Relaxed structures: Pm-3m TbZn(110) on C2/m CuAl(11-2)

3 cells of TbZn(110) on 1 of CuAl(11-2), with [1-11] along [1-10]; the film is strained by +2.6% and −1.7% in the plane and −0.2% along its normal. The learned potential PET-MAD placed the film on the substrate, for up to three pairs of terminations. DFT then relaxed up to 6 Å on each side of the interface, with the rest of the substrate held and the rest of the film rigid, and the same atoms of each slab alone.

The interface (25 Al, 25 Cu, 15 Tb and 15 Zn atoms), relaxed in r2SCAN+rVV10:
80
Lattice="6.3022 0 0 0.0101 8.5358 0 0 0 38.4" pbc="T T F"
Cu 1.863 1.138 7.643
Al 1.709 3.488 8.022
Al 1.257 7.365 7.978
Al 3.765 8.29 7.974
Cu 3.208 5.741 8.079
Cu 3.946 2.247 8.354
Al 5.293 4.324 8.429
Al 6.083 1.038 8.775
Cu 5.335 6.806 8.917
Cu 1.04 5.389 9.389
Cu 3.118 4.082 10.024
Al 2.361 1.5 10.114
Al 3.103 6.582 10.382
Cu 4.489 0.141 10.52
Al 4.886 2.647 10.682
Cu 5.31 5.143 10.892
Al 0.384 7.286 10.941
Al 1.127 3.74 11.344
Cu 0.33 1.224 11.429
Cu 2.393 8.35 11.975
Al 3.638 4.455 12.525
Cu 4.432 6.975 12.496
Al 4.406 0.922 12.914
Cu 5.765 3.048 13.038
Al 6.196 5.558 13.201
Cu 0.324 8.068 13.364
Al 1.673 1.658 13.487
Cu 1.668 4.144 13.904
Al 2.45 6.661 13.876
Cu 3.696 2.787 14.474
Cu 5.74 1.375 14.95
Al 4.949 7.308 15.033
Al 5.672 3.869 15.5
Cu 0.764 5.935 15.559
Al 1.124 8.401 15.701
Cu 1.649 2.415 15.907
Al 2.994 4.558 16.154
Al 3.764 0.987 16.323
Cu 2.988 7.031 16.37
Cu 5.083 5.859 17.203
Al 6.183 1.744 17.466
Cu 0.741 4.268 17.523
Cu 1.96 0.416 17.866
Al 1.14 6.616 18.064
Al 2.237 2.743 18.552
Al 4.919 3.729 18.601
Cu 2.973 5.121 18.639
Cu 4.16 1.352 18.806
Al 3.722 7.454 18.788
Cu 5.985 8.258 18.801
Zn 0.383 3.144 20.577
Tb 5.68 5.95 20.625
Tb 1.609 0.402 20.741
Zn 2.573 6.079 20.91
Zn 4.759 0.306 20.985
Tb 3.538 3.226 21.172
Zn 0.361 7.479 23.22
Tb 5.759 1.812 23.367
Tb 1.431 4.663 23.362
Zn 4.668 4.733 23.405
Tb 3.572 7.471 23.383
Zn 2.534 1.74 23.471
Tb 1.479 0.377 25.843
Zn 4.63 0.377 25.843
Zn 0.432 3.222 25.843
Tb 3.583 3.222 25.843
Zn 2.536 6.068 25.843
Tb 5.687 6.068 25.843
Tb 5.686 1.803 28.333
Tb 1.488 4.649 28.333
Tb 3.592 7.494 28.333
Zn 2.535 1.801 28.378
Zn 4.639 4.646 28.378
Zn 0.441 7.492 28.378
Tb 1.48 0.371 30.817
Zn 4.635 0.372 30.782
Zn 0.436 3.217 30.782
Tb 3.584 3.216 30.817
Zn 2.541 6.062 30.782
Tb 5.689 6.062 30.817

The strained slab of Pm-3m TbZn(110) alone (15 Tb and 15 Zn atoms), relaxed in r2SCAN+rVV10:
30
Lattice="6.3022 0 0 0.0101 8.5358 0 0 0 23.04" pbc="T T F"
Tb 1.472 0.357 6.601
Zn 4.624 0.357 6.643
Zn 0.426 3.202 6.643
Tb 3.576 3.202 6.601
Zn 2.53 6.048 6.643
Tb 5.681 6.048 6.601
Zn 2.525 1.78 8.996
Zn 4.629 4.625 8.996
Zn 0.431 7.47 8.996
Tb 5.675 1.78 9.05
Tb 1.476 4.625 9.051
Tb 3.581 7.47 9.05
Tb 1.47 0.358 11.52
Zn 4.621 0.358 11.52
Zn 0.423 3.204 11.52
Tb 3.574 3.204 11.52
Zn 2.527 6.049 11.52
Tb 5.678 6.049 11.52
Tb 5.677 1.784 14.01
Tb 1.479 4.63 14.01
Tb 3.583 7.475 14.01
Zn 2.526 1.783 14.055
Zn 4.63 4.628 14.055
Zn 0.432 7.473 14.055
Tb 1.471 0.352 16.494
Zn 4.626 0.353 16.459
Zn 0.428 3.198 16.459
Tb 3.575 3.198 16.494
Zn 2.532 6.044 16.459
Tb 5.68 6.043 16.494

The interface (25 Al, 25 Cu, 15 Tb and 15 Zn atoms), relaxed in r2SCAN+rVV10:
80
Lattice="6.3022 0 0 0.0101 8.5358 0 0 0 38.4" pbc="T T F"
Cu 6.159 2.553 7.474
Cu 1.83 1.187 7.859
Al 1.92 3.657 8.014
Al 1.249 7.318 8.161
Al 3.72 8.312 8.218
Cu 3.179 5.827 8.303
Cu 3.994 2.217 8.568
Al 5.208 4.437 8.576
Al 6.101 0.803 9.126
Cu 5.325 6.84 9.153
Cu 1.034 5.375 9.639
Cu 3.105 4.062 10.22
Al 2.356 1.536 10.308
Al 3.083 6.561 10.636
Cu 4.448 0.136 10.784
Al 4.907 2.659 10.879
Cu 5.301 5.136 11.096
Al 0.378 7.273 11.186
Al 1.137 3.747 11.588
Cu 0.333 1.229 11.659
Cu 2.388 8.36 12.202
Cu 4.421 6.973 12.726
Al 3.638 4.455 12.753
Al 4.406 0.922 13.143
Cu 5.765 3.048 13.266
Al 6.196 5.558 13.429
Cu 0.324 8.068 13.592
Al 1.673 1.658 13.715
Al 2.467 6.617 14.119
Cu 1.66 4.131 14.194
Cu 3.703 2.779 14.691
Cu 5.758 1.35 15.201
Al 4.946 7.344 15.281
Al 5.699 3.819 15.754
Cu 0.758 5.96 15.8
Al 1.211 8.423 15.884
Cu 1.611 2.412 16.172
Al 2.981 4.523 16.365
Al 3.817 1.072 16.565
Cu 2.974 6.987 16.652
Cu 5.041 5.774 17.323
Al 6.233 1.506 17.834
Cu 0.74 4.375 17.797
Cu 2.102 0.388 18.055
Al 0.843 6.869 18.297
Al 2.206 2.762 18.702
Al 4.842 3.727 18.72
Cu 2.903 5.282 18.784
Al 4.123 7.534 18.875
Cu 4.184 1.405 19.08
Zn 0.182 2.958 20.632
Tb 1.519 0.314 20.802
Tb 5.732 5.827 20.843
Zn 2.606 6.105 21.075
Zn 4.659 0.231 21.197
Tb 3.423 3.23 21.324
Zn 0.351 7.456 23.364
Tb 5.741 1.779 23.487
Zn 2.53 1.64 23.573
Tb 1.409 4.622 23.561
Zn 4.641 4.661 23.567
Tb 3.557 7.408 23.558
Tb 1.438 0.33 26
Zn 4.589 0.33 26
Zn 0.391 3.176 26
Tb 3.542 3.176 26
Zn 2.495 6.021 26
Tb 5.646 6.021 26
Zn 2.494 1.755 28.535
Tb 5.645 1.757 28.491
Tb 1.447 4.602 28.491
Zn 4.598 4.6 28.535
Zn 0.4 7.445 28.535
Tb 3.551 7.447 28.491
Zn 4.593 0.325 30.939
Zn 0.395 3.171 30.939
Zn 2.5 6.016 30.939
Tb 1.439 0.325 30.974
Tb 3.543 3.17 30.974
Tb 5.647 6.015 30.974

The interface (25 Al, 25 Cu, 15 Tb and 15 Zn atoms), relaxed in r2SCAN+rVV10:
80
Lattice="6.3022 0 0 0.0101 8.5358 0 0 0 38.4" pbc="T T F"
Al 3.729 8.333 7.56
Cu 3.199 5.82 7.674
Al 1.278 7.46 7.761
Al 1.531 3.224 7.968
Cu 3.858 2.219 8.067
Al 5.266 4.297 8.058
Al 6.042 1.057 8.368
Cu 5.325 6.798 8.533
Cu 1.033 5.372 9.025
Al 2.221 1.096 9.499
Cu 3.146 4.152 9.608
Al 3.09 6.616 9.999
Cu 4.483 0.145 10.142
Al 4.819 2.637 10.345
Cu 5.314 5.143 10.53
Al 0.372 7.294 10.566
Al 1.15 3.696 10.953
Cu 0.32 1.233 11.051
Cu 2.389 8.354 11.632
Cu 4.427 6.976 12.12
Al 3.626 4.461 12.163
Al 4.406 0.922 12.537
Cu 5.765 3.048 12.661
Al 6.196 5.558 12.824
Cu 0.324 8.068 12.986
Al 1.673 1.658 13.11
Cu 1.668 4.144 13.527
Al 2.45 6.661 13.499
Cu 3.693 2.748 14.095
Cu 5.739 1.352 14.626
Al 4.946 7.388 14.683
Al 5.751 3.789 15.095
Cu 0.77 5.95 15.153
Al 1.196 8.457 15.35
Cu 1.64 2.41 15.579
Al 2.958 4.519 15.69
Cu 2.961 7.024 16.005
Al 3.798 1.107 16.051
Cu 5.019 5.607 16.543
Cu 0.739 4.23 17.243
Al 6.215 1.809 17.275
Cu 2.041 0.556 17.576
Al 0.764 6.665 17.558
Cu 2.953 5.403 18
Al 4.374 7.476 17.981
Al 2.447 2.908 18.301
Cu 4.287 1.333 18.637
Al 4.947 4.034 18.659
Cu 0.035 8.45 18.985
Cu 2.303 7.487 19.274
Tb 0.275 2.136 20.61
Tb 1.926 5.058 20.637
Zn 3.392 2.324 20.775
Zn 5.214 4.893 21.118
Tb 4.349 7.876 21.056
Zn 1.007 7.838 21.25
Zn 5.579 0.783 23.347
Zn 0.965 3.515 23.334
Zn 3.091 6.303 23.31
Tb 4.181 3.494 23.423
Tb 2.269 0.716 23.482
Tb 6.289 6.344 23.53
Tb 0.057 2.118 25.918
Zn 3.208 2.118 25.918
Tb 2.161 4.963 25.918
Zn 5.312 4.963 25.918
Zn 1.114 7.808 25.918
Tb 4.265 7.808 25.918
Tb 2.159 0.699 28.408
Tb 4.264 3.544 28.408
Tb 0.066 6.389 28.408
Zn 5.311 0.697 28.452
Zn 1.113 3.542 28.452
Zn 3.217 6.387 28.452
Tb 0.058 2.112 30.892
Zn 3.212 2.113 30.857
Tb 2.162 4.957 30.892
Zn 5.316 4.958 30.857
Zn 1.118 7.803 30.857
Tb 4.266 7.802 30.892
